Relaxed structures: I4/mmm Y2BiO2(101) on P-421c Pd4Se(001)

3 cells of Y2BiO2(101) on 3 of Pd4Se(001), with [1-1-1] along [110]; the film is strained by +4.2% and −1.4% in the plane and −1.2% along its normal. The learned potential PET-MAD placed the film on the substrate, for up to three pairs of terminations. DFT then relaxed up to 6 Å on each side of the interface, with the rest of the substrate held and the rest of the film rigid, and the same atoms of each slab alone.

The interface (12 Bi, 24 O, 60 Pd, 15 Se and 24 Y atoms), relaxed in r2SCAN+rVV10:
135
Lattice="5.255 5.255 0 -10.5101 5.255 0 0 0 43.2" pbc="T T F"
Se -2.629 2.629 7.463
Se 2.626 2.629 7.463
Se -2.629 7.884 7.463
Pd -9.02 4.529 8.486
Pd -3.765 4.529 8.486
Pd 1.49 4.529 8.486
Pd -6.734 5.993 8.485
Pd -1.479 5.993 8.485
Pd 3.777 5.993 8.485
Pd 1.197 1.897 9.324
Pd -6.445 3.367 9.32
Pd -1.19 3.366 9.32
Pd -4.058 7.152 9.324
Pd 1.197 7.152 9.324
Pd -6.445 8.622 9.32
Se 0 0.002 10.32
Se -5.255 5.257 10.32
Se 0 5.257 10.32
Pd -1.959 1.252 11.203
Pd -3.296 4.01 11.204
Pd 1.959 4.01 11.204
Pd -7.214 6.507 11.203
Pd -1.959 6.507 11.203
Pd -3.296 9.265 11.204
Pd 0.676 1.411 12.248
Pd -4.579 6.666 12.248
Pd 0.676 6.666 12.248
Pd -5.932 3.844 12.251
Pd -0.677 3.844 12.251
Pd -5.932 9.099 12.251
Se -2.627 2.627 13.13
Se 2.628 2.627 13.13
Se -2.627 7.883 13.13
Pd -9.1 4.581 14.011
Pd -3.845 4.581 14.011
Pd 1.41 4.581 14.011
Pd -6.665 5.929 14.011
Pd -1.41 5.929 14.011
Pd 3.845 5.929 14.011
Pd 1.218 1.953 15.089
Pd -6.473 3.302 15.089
Pd -1.218 3.302 15.089
Pd -4.037 7.208 15.089
Pd 1.218 7.208 15.089
Pd -6.473 8.557 15.089
Se -5.208 5.224 15.967
Se 5.244 5.247 15.971
Se 0 5.27 15.971
Pd 1.974 4.025 16.779
Pd -7.2 6.44 16.783
Pd -1.942 6.497 16.823
Pd -3.31 9.27 16.846
Pd -1.941 1.235 16.885
Pd -3.278 3.995 16.924
Pd -5.854 3.798 17.921
Pd -0.653 3.835 17.857
Pd -4.521 6.609 17.873
Pd 0.738 6.676 17.901
Pd -5.932 9.09 17.927
Pd 0.613 1.362 17.959
Se -7.918 7.762 18.748
Se -2.504 2.563 18.947
Se -2.597 8.035 18.86
Pd 1.474 4.521 19.483
Pd -6.641 5.84 19.532
Pd -1.404 6.052 19.587
Pd -3.808 4.432 19.847
Pd -9.195 4.602 19.811
Pd -1.205 0.752 20.058
Pd -4.113 7.036 20.533
Pd -0.945 3.601 20.569
Pd 1.078 6.858 20.719
Pd -6.334 8.539 20.69
Pd 1.482 1.922 20.842
Pd -6.413 3.409 20.868
Bi 2.464 4.774 22.019
Bi -6.063 6.152 22.158
Y -2.176 6.032 22.431
Bi -4.101 3.499 22.588
O -0.724 4.443 22.728
O 0.805 1.117 22.783
O -2.65 8.142 22.759
Y -4.358 9.438 22.785
Y -0.978 2.317 23.085
Y -6.677 3.468 24.42
Y 0.42 5.186 24.453
Y -8.399 6.978 24.452
O -1.364 6.484 24.575
O -8.427 4.791 24.667
O 0.305 2.967 24.751
Bi 3.753 4.592 25.424
Bi -5.225 7.007 25.485
Bi -3.341 3.037 25.769
O -0.111 4.955 26.575
O -8.896 6.704 26.589
O -1.863 8.46 26.563
Y -8.927 4.497 26.839
Y -1.896 6.244 26.791
Y -0.181 2.728 26.899
Y -5.667 3.929 28.086
Y 1.34 5.68 28.086
Y -7.418 7.432 28.086
O 1.283 3.468 28.386
O -7.475 5.22 28.386
O -0.468 6.971 28.386
Bi -2.446 3.591 29.312
Bi 4.56 5.343 29.312
Bi -4.198 7.095 29.312
O -6.174 3.722 30.233
O 0.832 5.473 30.233
O -7.926 7.225 30.233
Y 0.775 3.261 30.532
Y -7.983 5.012 30.532
Y -0.976 6.764 30.532
Y -4.666 4.492 31.649
Y 2.341 6.244 31.649
Y -6.417 7.995 31.649
O 2.296 4.026 32.039
O -6.462 5.778 32.039
O 0.545 7.53 32.039
Bi 0.387 0.693 33.269
Bi -1.365 4.196 33.269
Bi -3.117 7.7 33.269
O -5.149 4.259 33.881
O 1.858 6.011 33.881
O -6.901 7.762 33.881
Y 1.842 3.812 34.151
Y -6.916 5.563 34.151
Y 0.09 7.315 34.151
Y -2.03 1.444 35.319
Y -3.782 4.948 35.319
Y -5.534 8.451 35.319
O -3.72 2.794 35.759
O 3.287 4.546 35.759
O -5.471 6.298 35.759

The strained slab of I4/mmm Y2BiO2(101) alone (12 Bi, 24 O and 24 Y atoms), relaxed in r2SCAN+rVV10:
60
Lattice="5.255 5.255 0 -10.5101 5.255 0 0 0 26.88" pbc="T T F"
Bi -4.053 2.671 6.812
Bi 2.956 4.419 6.813
Bi -5.808 6.185 6.812
O 0.822 0.996 7.031
O -0.929 4.499 7.031
O -2.679 8.002 7.031
Y -0.862 2.342 7.28
Y -2.614 5.845 7.281
Y -4.363 9.349 7.277
Y -6.635 3.412 8.658
Y 0.371 5.164 8.658
Y -8.388 6.915 8.659
O 0.317 2.941 8.981
O -8.441 4.692 8.981
O -1.434 6.445 8.981
Bi -3.329 3.058 9.802
Bi 3.678 4.813 9.804
Bi -5.079 6.558 9.803
O -0.081 4.946 10.837
O -8.839 6.697 10.838
O -1.832 8.449 10.837
Y -0.128 2.73 11.145
Y -8.886 4.481 11.145
Y -1.879 6.234 11.145
Y -5.627 3.927 12.345
Y 1.38 5.679 12.345
Y -7.379 7.43 12.345
O 1.323 3.467 12.644
O -7.436 5.218 12.644
O -0.429 6.97 12.644
Bi -2.407 3.59 13.571
Bi 4.6 5.342 13.571
Bi -4.159 7.093 13.571
O -6.135 3.72 14.491
O 0.872 5.472 14.491
O -7.886 7.224 14.491
Y 0.815 3.259 14.791
Y -7.944 5.011 14.791
Y -0.937 6.763 14.791
Y -4.626 4.49 15.907
Y 2.381 6.242 15.907
Y -6.378 7.994 15.907
O 2.336 4.025 16.298
O -6.423 5.777 16.298
O 0.584 7.528 16.298
Bi 0.426 0.692 17.527
Bi -1.325 4.195 17.527
Bi -3.077 7.698 17.527
O -5.109 4.258 18.14
O 1.897 6.009 18.14
O -6.861 7.761 18.14
Y 1.882 3.81 18.41
Y -6.877 5.562 18.41
Y 0.13 7.313 18.41
Y -1.991 1.443 19.578
Y -3.742 4.946 19.578
Y -5.494 8.45 19.578
O -3.68 2.793 20.018
O 3.327 4.545 20.018
O -5.432 6.296 20.018

The interface (12 Bi, 24 O, 60 Pd, 15 Se and 24 Y atoms), relaxed in r2SCAN+rVV10:
135
Lattice="5.255 5.255 0 -10.5101 5.255 0 0 0 40.96" pbc="T T F"
Se -2.629 2.629 6.707
Se 2.626 2.629 6.707
Se -2.629 7.884 6.707
Pd -9.02 4.529 7.729
Pd -3.765 4.529 7.729
Pd 1.49 4.529 7.729
Pd -6.734 5.993 7.728
Pd -1.479 5.993 7.728
Pd 3.777 5.993 7.728
Pd 1.197 1.897 8.567
Pd -6.445 3.367 8.563
Pd -1.19 3.366 8.563
Pd -4.058 7.152 8.567
Pd 1.197 7.152 8.567
Pd -6.445 8.622 8.563
Se 0 0.002 9.563
Se -5.255 5.257 9.563
Se 0 5.257 9.563
Pd -1.959 1.252 10.446
Pd -3.296 4.01 10.448
Pd 1.959 4.01 10.448
Pd -7.214 6.507 10.446
Pd -1.959 6.507 10.446
Pd -3.296 9.265 10.448
Pd 0.676 1.411 11.491
Pd -5.932 3.844 11.494
Pd -0.677 3.844 11.494
Pd -4.579 6.666 11.491
Pd 0.676 6.666 11.491
Pd -5.932 9.099 11.494
Se -2.627 2.627 12.374
Se 2.628 2.627 12.374
Se -2.627 7.883 12.374
Pd -9.1 4.581 13.254
Pd -3.845 4.581 13.254
Pd 1.41 4.581 13.254
Pd -6.665 5.929 13.254
Pd -1.41 5.929 13.254
Pd 3.845 5.929 13.254
Pd 1.218 1.953 14.332
Pd -6.473 3.302 14.332
Pd -1.218 3.302 14.332
Pd -4.037 7.208 14.332
Pd 1.218 7.208 14.332
Pd -6.473 8.557 14.332
Se -5.236 5.275 15.249
Se 0.02 5.269 15.226
Se -0.155 0.085 15.264
Pd -3.318 3.947 15.996
Pd -7.23 6.507 16.035
Pd -3.355 9.393 15.969
Pd -2.032 6.47 16.162
Pd -2.028 1.357 16.287
Pd 2.062 4.046 16.275
Pd 0.689 1.658 16.96
Pd -4.651 7.183 17.003
Pd -5.921 3.658 17.052
Pd -0.765 3.991 17.113
Pd 0.593 6.463 17.367
Se -6.891 8.021 17.916
Se -3.046 2.796 18.307
Se -8.107 4.08 18.322
Pd -3.698 5.106 18.43
Pd 4.072 5.009 18.53
Pd -2.15 7.168 18.843
Pd -6.329 5.765 18.893
Pd 1.556 3.554 19.002
Pd -0.857 2.305 19.149
Pd -9.176 5.951 19.338
Pd -0.542 5.294 19.553
Pd -4.591 8.316 19.594
Pd -5.104 2.978 19.739
Pd 2.059 6.167 19.939
Pd -7.406 4.013 20.921
O -5.523 7.076 21.148
Pd -0.558 0.472 21.213
O 1.488 3.48 21.24
O -1.969 5.097 21.203
Y -4.162 5.332 21.289
Y -7.68 7.034 21.48
Y -0.695 3.372 21.69
Y -1.243 6.671 22.575
Y 2.254 4.963 22.674
Y -4.736 8.475 22.668
O -3.444 6.67 22.929
O 0.056 4.926 23.048
O -6.955 8.437 23.025
Bi -6.845 4.632 23.608
Bi -3.593 3.014 23.746
Bi 0.203 1.114 23.835
O -1.452 6.271 24.827
O 2.057 4.511 24.875
O -4.943 7.995 24.854
Y -3.635 6.212 25.096
Y -0.16 4.479 25.171
Y -7.157 7.97 25.15
Y 2.785 5.953 26.39
Y -0.719 7.705 26.39
Y -4.222 9.457 26.39
O 4.076 4.145 26.689
O 0.572 5.896 26.689
O -2.931 7.648 26.689
Bi 0.696 2.167 27.616
Bi -2.808 3.918 27.616
Bi -6.311 5.67 27.616
O 2.578 5.446 28.536
O -0.926 7.197 28.536
O -4.429 8.949 28.536
Y 0.365 5.388 28.836
Y -3.138 7.14 28.836
Y -6.642 8.892 28.836
Y -1.931 1.646 30.032
Y -5.435 3.397 30.032
Y -8.938 5.149 30.032
O 4.608 5.102 30.344
O 1.104 6.853 30.344
O -2.399 8.605 30.344
Bi 1.24 3.083 31.325
Bi -2.263 4.835 31.325
Bi -5.767 6.587 31.325
O -2.15 1.195 32.193
O -5.654 2.947 32.193
O -9.157 4.699 32.193
Y 4.386 4.651 32.533
Y 0.883 6.403 32.533
Y -2.621 8.155 32.533
Y -1.52 2.423 33.851
Y -5.023 4.174 33.851
Y -8.527 5.926 33.851
O -0.186 0.719 34.127
O -3.689 2.47 34.127
O -7.192 4.222 34.127
Bi 1.619 3.828 34.321
Bi -1.885 5.579 34.321
Bi -5.388 7.331 34.321

The strained slab of I4/mmm Y2BiO2(101) alone (12 Bi, 24 O and 24 Y atoms), relaxed in r2SCAN+rVV10:
60
Lattice="5.255 5.255 0 -10.5101 5.255 0 0 0 26.88" pbc="T T F"
O 1.505 3.422 6.869
O -1.995 5.173 6.868
O -5.5 6.923 6.869
Y -0.651 3.474 7.316
Y -4.149 5.225 7.314
Y -7.655 6.979 7.313
Y 2.239 4.846 8.488
Y -1.259 6.6 8.489
Y -4.765 8.348 8.489
O 0.036 4.826 8.768
O -3.463 6.578 8.766
O -6.968 8.333 8.764
Bi 0.095 1.005 9.242
Bi -3.419 2.758 9.233
Bi -6.934 4.52 9.248
O 2.029 4.397 10.6
O -1.473 6.15 10.601
O -4.979 7.898 10.601
Y -0.183 4.355 10.993
Y -3.686 6.107 10.992
Y -7.19 7.857 10.991
Y 2.795 5.926 12.1
Y -0.708 7.678 12.1
Y -4.212 9.43 12.1
O 4.086 4.118 12.4
O 0.583 5.869 12.4
O -2.921 7.621 12.4
Bi 0.706 2.14 13.326
Bi -2.797 3.891 13.326
Bi -6.3 5.643 13.326
O 2.588 5.419 14.247
O -0.915 7.17 14.247
O -4.418 8.922 14.247
Y 0.376 5.361 14.546
Y -3.128 7.113 14.546
Y -6.631 8.865 14.546
Y -1.921 1.619 15.743
Y -5.424 3.37 15.743
Y -8.928 5.122 15.743
O 4.618 5.075 16.055
O 1.115 6.826 16.055
O -2.389 8.578 16.055
Bi 1.251 3.056 17.035
Bi -2.253 4.808 17.035
Bi -5.756 6.56 17.035
O -2.14 1.168 17.903
O -5.643 2.92 17.903
O -9.147 4.671 17.903
Y 4.396 4.624 18.243
Y 0.893 6.376 18.243
Y -2.61 8.128 18.243
Y -1.51 2.396 19.562
Y -5.013 4.147 19.562
Y -8.516 5.899 19.562
O -0.175 0.691 19.837
O -3.679 2.443 19.837
O -7.182 4.195 19.837
Bi 1.629 3.8 20.032
Bi -1.874 5.552 20.032
Bi -5.378 7.304 20.032

The interface (12 Bi, 24 O, 60 Pd, 15 Se and 24 Y atoms), relaxed in r2SCAN+rVV10:
135
Lattice="5.255 5.255 0 -10.5101 5.255 0 0 0 43.2" pbc="T T F"
Se -2.629 2.629 7.546
Se 2.626 2.629 7.546
Se -2.629 7.884 7.546
Pd -9.02 4.529 8.569
Pd -3.765 4.529 8.569
Pd 1.49 4.529 8.569
Pd -6.734 5.993 8.568
Pd -1.479 5.993 8.568
Pd 3.777 5.993 8.568
Pd 1.197 1.897 9.407
Pd -6.445 3.367 9.402
Pd -1.19 3.366 9.402
Pd -4.058 7.152 9.407
Pd 1.197 7.152 9.407
Pd -6.445 8.622 9.402
Se 0 0.002 10.403
Se -5.255 5.257 10.403
Se 0 5.257 10.403
Pd -1.959 1.252 11.285
Pd -3.296 4.01 11.287
Pd 1.959 4.01 11.287
Pd -7.214 6.507 11.285
Pd -1.959 6.507 11.285
Pd -3.296 9.265 11.287
Pd 0.676 1.411 12.331
Pd -5.932 3.844 12.333
Pd -0.677 3.844 12.333
Pd -4.579 6.666 12.331
Pd 0.676 6.666 12.331
Pd -5.932 9.099 12.333
Se -2.627 2.627 13.213
Se 2.628 2.627 13.213
Se -2.627 7.883 13.213
Pd -9.1 4.581 14.093
Pd -3.845 4.581 14.093
Pd 1.41 4.581 14.093
Pd -6.665 5.929 14.093
Pd -1.41 5.929 14.093
Pd 3.845 5.929 14.093
Pd 1.218 1.953 15.171
Pd -6.473 3.302 15.171
Pd -1.218 3.302 15.171
Pd -4.037 7.208 15.171
Pd 1.218 7.208 15.171
Pd -6.473 8.557 15.171
Se -5.236 5.216 16.016
Se -0.035 0.04 16.086
Se 0.044 5.265 16.064
Pd 1.988 4.005 16.939
Pd -7.22 6.461 16.915
Pd -1.937 6.467 16.926
Pd -3.347 9.277 16.908
Pd -1.955 1.286 16.962
Pd -3.311 3.985 16.984
Pd -6.03 3.832 17.948
Pd -0.68 3.865 17.909
Pd -4.6 6.549 17.92
Pd 0.665 6.721 18.036
Pd -5.89 8.995 17.975
Pd 0.729 1.466 18.062
Se -2.701 7.864 18.878
Se -7.754 7.79 18.991
Se -2.614 2.578 19.103
Pd 1.578 4.636 19.643
Pd 3.999 5.874 19.652
Pd -4.102 4.36 19.777
Pd -6.668 5.785 19.84
Pd -1.441 5.89 19.788
Pd -3.947 9.804 19.863
Pd -0.63 3.357 20.513
Pd -4.234 6.922 20.521
Pd -1.374 8.513 20.854
Pd -6.565 8.669 20.893
Pd 0.97 7.035 20.971
Pd 1.626 1.752 21.172
Bi 1.05 4.573 22.316
Y -2.668 4.886 22.299
Y -0.941 1.196 22.383
Y -3.948 8.669 22.617
O -2.414 2.756 22.71
O -4.206 6.432 22.668
O -5.933 9.572 22.754
Bi -0.738 7.53 23.375
Bi -8.014 6.415 23.761
O -3.055 4.687 24.509
O -1.359 1.039 24.571
O -4.668 8.214 24.647
Y -4.799 6.028 24.723
Y -3.05 2.482 24.76
Y 3.955 4.08 24.843
Y 0.128 1.801 26.058
Y -1.615 5.408 26.056
Y -3.274 8.933 26.138
O -1.587 3.199 26.299
O -3.361 6.687 26.357
O -5.145 10.146 26.387
Bi -5.306 3.277 27.412
Bi 1.66 5.049 27.388
Bi -7.092 6.815 27.434
O -0.348 1.626 28.196
O -2.1 5.129 28.196
O -3.851 8.633 28.196
Y -2.157 2.917 28.496
Y -3.909 6.42 28.496
Y -5.66 9.923 28.496
Y 1.097 2.368 29.71
Y -7.662 4.12 29.71
Y -0.655 5.872 29.71
O -0.712 3.659 30.01
O -9.47 5.411 30.01
O -2.463 7.163 30.01
Bi -4.441 3.783 30.937
Bi 2.565 5.535 30.937
Bi -6.193 7.286 30.937
O 0.605 2.133 31.88
O -1.146 5.636 31.88
O -2.898 9.14 31.88
Y -1.259 3.383 32.094
Y -10.018 5.134 32.094
Y -3.011 6.886 32.094
Y 1.902 2.794 33.565
Y -6.856 4.545 33.565
Y 0.15 6.297 33.565
O 0.11 4.082 33.721
O -8.648 5.834 33.721
O -1.642 7.586 33.721
Bi -3.708 4.186 34.365
Bi 3.299 5.938 34.365
Bi -5.459 7.69 34.365
Y -0.656 3.703 35.628
Y -9.415 5.454 35.628
Y -2.408 7.206 35.628
O 1.058 2.367 35.679
O -7.701 4.118 35.679
O -0.694 5.87 35.679

The strained slab of I4/mmm Y2BiO2(101) alone (12 Bi, 24 O and 24 Y atoms), relaxed in r2SCAN+rVV10:
60
Lattice="5.255 5.255 0 -10.5101 5.255 0 0 0 26.88" pbc="T T F"
Y -0.397 1.576 6.917
O -2.121 2.901 6.87
Y -2.123 5.06 6.912
O -3.843 6.388 6.87
Y -4.004 8.547 6.87
O -5.696 9.923 6.87
Bi -6.238 3.169 8.001
Bi -7.762 6.09 7.983
Bi 0.88 4.588 8.132
O -1.149 1.214 8.839
O -2.873 4.703 8.835
O -4.708 8.199 8.822
Y -2.95 2.49 8.978
Y 4.029 4.26 8.98
Y -4.668 5.988 8.973
Y 0.248 1.912 10.445
Y -3.289 8.913 10.424
Y -1.497 5.402 10.451
O -1.62 3.157 10.66
O -3.345 6.673 10.655
O -5.136 10.176 10.655
Bi -5.28 3.322 11.777
Bi 1.739 5.065 11.817
Bi -7.015 6.789 11.789
O -0.319 1.629 12.522
O -2.071 5.133 12.522
O -3.822 8.636 12.522
Y -2.128 2.92 12.822
Y -3.88 6.423 12.822
Y -5.631 9.927 12.822
Y 1.126 2.372 14.037
Y -7.633 4.123 14.037
Y -0.626 5.875 14.037
O -0.683 3.663 14.336
O -9.441 5.414 14.336
O -2.434 7.166 14.336
Bi -4.412 3.786 15.263
Bi 2.594 5.538 15.263
Bi -6.164 7.29 15.263
O 0.634 2.136 16.206
O -1.117 5.64 16.206
O -2.869 9.143 16.206
Y -1.23 3.386 16.42
Y -9.989 5.138 16.42
Y -2.982 6.889 16.42
Y 1.931 2.797 17.891
Y -6.827 4.549 17.891
Y 0.179 6.301 17.891
O 0.139 4.086 18.047
O -8.619 5.837 18.047
O -1.613 7.589 18.047
Bi -3.679 4.19 18.692
Bi 3.328 5.941 18.692
Bi -5.43 7.693 18.692
O 1.087 2.37 20.006
Y -0.627 3.706 19.954
O -7.672 4.122 20.006
Y -9.386 5.458 19.954
O -0.665 5.873 20.006
Y -2.379 7.209 19.954
